Relaxed structures: Fm-3m Ag(100) on Pnnm PtO2(110)

5 cells of Ag(100) on 2 of PtO2(110), with [031] along [001]; the film is strained by −1.1% and −2.3% in the plane and +2.4% along its normal. The learned potential PET-MAD placed the film on the substrate, for up to three pairs of terminations. DFT then relaxed up to 6 Å on each side of the interface, with the rest of the substrate held and the rest of the film rigid, and the same atoms of each slab alone.

The interface (Ag30O56Pt28), relaxed in r2SCAN+rVV10:
114
Lattice="6.3087 0 0 0 6.3826 0 0 0 48" pbc="T T F"
O 3.151 3.169 7.184
O 6.306 3.169 7.184
O 1.576 5.237 8.105
O 4.73 5.237 8.105
Pt 3.151 0.066 8.38
Pt 6.306 0.066 8.38
O 1.574 1.287 8.39
O 4.728 1.287 8.39
Pt 1.574 3.268 8.382
Pt 4.728 3.268 8.382
O 3.152 3.429 9.638
O 6.306 3.429 9.638
O 0 6.037 10.376
O 3.154 6.037 10.376
O 1.577 1.908 11.271
O 4.731 1.908 11.271
Pt 3.154 3.126 11.592
Pt 6.308 3.126 11.592
Pt 1.577 6.321 11.593
Pt 4.731 6.321 11.593
O 1.576 4.341 11.9
O 4.73 4.341 11.9
O 0 0.242 12.805
O 3.154 0.242 12.805
O 0 2.8 13.574
O 3.154 2.8 13.574
O 1.577 5.104 14.466
O 4.731 5.104 14.466
Pt 1.577 3.125 14.785
Pt 4.731 3.125 14.785
Pt 0 6.316 14.785
Pt 3.154 6.316 14.785
O 1.577 1.146 15.104
O 4.731 1.146 15.104
O 0 3.45 15.996
O 3.154 3.45 15.996
O 0 6.008 16.765
O 3.154 6.008 16.765
O 1.577 1.929 17.657
O 4.731 1.929 17.657
Pt 0 3.142 17.976
Pt 3.154 3.142 17.976
Pt 1.577 6.333 17.976
Pt 4.731 6.333 17.976
O 1.577 4.354 18.295
O 4.731 4.354 18.295
O 0 0.276 19.187
O 3.154 0.276 19.187
O 0 2.833 19.956
O 3.154 2.833 19.956
O 1.577 5.137 20.849
O 4.731 5.137 20.849
Pt 1.577 3.158 21.167
Pt 4.731 3.158 21.167
Pt 0 6.349 21.167
Pt 3.154 6.349 21.167
O 1.577 1.179 21.486
O 4.731 1.179 21.486
O 0 3.483 22.378
O 3.154 3.483 22.378
O 0 6.041 23.148
O 3.154 6.041 23.148
O 1.576 1.93 24.05
O 4.73 1.93 24.05
Pt 3.153 3.144 24.358
Pt 6.307 3.141 24.36
Pt 1.578 6.333 24.353
Pt 4.731 6.333 24.354
O 1.576 4.355 24.671
O 4.73 4.355 24.672
O 3.154 0.206 25.547
O 0.001 0.199 25.555
O 3.148 2.808 26.326
O 6.302 2.784 26.329
O 1.571 5.083 27.296
O 4.73 5.081 27.303
Pt 1.567 3.104 27.538
Pt 4.723 3.103 27.543
Pt 3.151 6.268 27.7
Pt 6.307 6.268 27.699
O 1.579 1.13 28.033
O 4.722 1.129 28.029
O 6.303 3.193 28.823
O 3.142 3.331 28.792
Ag 5.648 0.827 30.292
Ag 0.596 4.797 30.279
Ag 3.197 5.815 30.345
Ag 1.935 1.961 30.399
Ag 4.458 3.333 30.619
Ag 1.257 0.126 32.425
Ag 3.789 1.378 32.485
Ag 0.041 2.67 32.476
Ag 2.482 3.97 32.46
Ag 5.067 5.267 32.488
Ag 5.682 0.765 34.575
Ag 1.897 2.032 34.565
Ag 4.419 3.32 34.553
Ag 0.637 4.597 34.568
Ag 3.152 5.865 34.556
Ag 1.265 0.124 36.644
Ag 3.788 1.4 36.644
Ag 0.003 2.677 36.644
Ag 2.527 3.953 36.644
Ag 5.05 5.23 36.644
Ag 5.675 0.759 38.74
Ag 1.89 2.036 38.74
Ag 4.414 3.312 38.74
Ag 0.628 4.589 38.74
Ag 3.152 5.865 38.74
Ag 1.258 0.122 40.799
Ag 3.781 1.398 40.799
Ag 6.305 2.675 40.799
Ag 2.52 3.951 40.799
Ag 5.043 5.228 40.799

The strained slab of Fm-3m Ag(100) alone (Ag30), relaxed in r2SCAN+rVV10:
30
Lattice="6.3087 0 0 0 6.3826 0 0 0 24" pbc="T T F"
Ag 5.676 0.743 6.801
Ag 1.891 2.019 6.801
Ag 4.415 3.296 6.801
Ag 0.629 4.573 6.801
Ag 3.153 5.849 6.801
Ag 1.262 0.104 8.86
Ag 3.785 1.381 8.86
Ag 0 2.657 8.86
Ag 2.523 3.934 8.86
Ag 5.047 5.21 8.86
Ag 5.68 0.743 10.955
Ag 1.895 2.019 10.955
Ag 4.418 3.296 10.955
Ag 0.633 4.572 10.955
Ag 3.157 5.849 10.955
Ag 1.266 0.105 13.045
Ag 3.789 1.382 13.045
Ag 0.004 2.658 13.045
Ag 2.527 3.935 13.045
Ag 5.051 5.211 13.045
Ag 5.676 0.741 15.141
Ag 1.891 2.017 15.141
Ag 4.414 3.294 15.141
Ag 0.629 4.57 15.141
Ag 3.152 5.847 15.141
Ag 1.259 0.103 17.2
Ag 3.782 1.38 17.2
Ag 6.305 2.656 17.2
Ag 2.52 3.933 17.2
Ag 5.044 5.209 17.2
